Relaxed structures: F-43m GaSb(110) on C2/m SrBi2O4(100)

1 cell of GaSb(110) on 1 of SrBi2O4(100), with [1-10] along [010]; the film is strained by +0.4% and −1.2% in the plane and +0.5% along its normal. The learned potential PET-MAD placed the film on the substrate, for up to three pairs of terminations. DFT then relaxed up to 6 Å on each side of the interface, with the rest of the substrate held and the rest of the film rigid, and the same atoms of each slab alone.

The strained slab of F-43m GaSb(110) alone (11 Ga and 11 Sb atoms), relaxed in r2SCAN+rVV10:
22
Lattice="4.3374 0 0 0 6.0357 0 0 0 35.84" pbc="T T F"
Sb 0.049 2.971 6.793
Ga 2.218 4.243 7.568
Ga 0.057 1.713 9.144
Sb 2.225 0.187 9.274
Sb 0.056 3.17 11.39
Ga 2.225 4.687 11.428
Sb 2.223 0.173 13.58
Ga 0.054 1.682 13.58
Sb 0.054 3.191 15.749
Ga 2.223 4.7 15.749
Sb 2.223 0.173 17.919
Ga 0.054 1.682 17.919
Sb 0.054 3.191 20.09
Ga 2.223 4.7 20.09
Sb 2.223 0.173 22.26
Ga 0.054 1.682 22.26
Sb 0.056 3.168 24.449
Ga 2.225 4.685 24.411
Sb 2.224 0.187 26.562
Ga 0.057 1.714 26.696
Ga 2.219 4.245 28.27
Sb 0.05 2.973 29.047
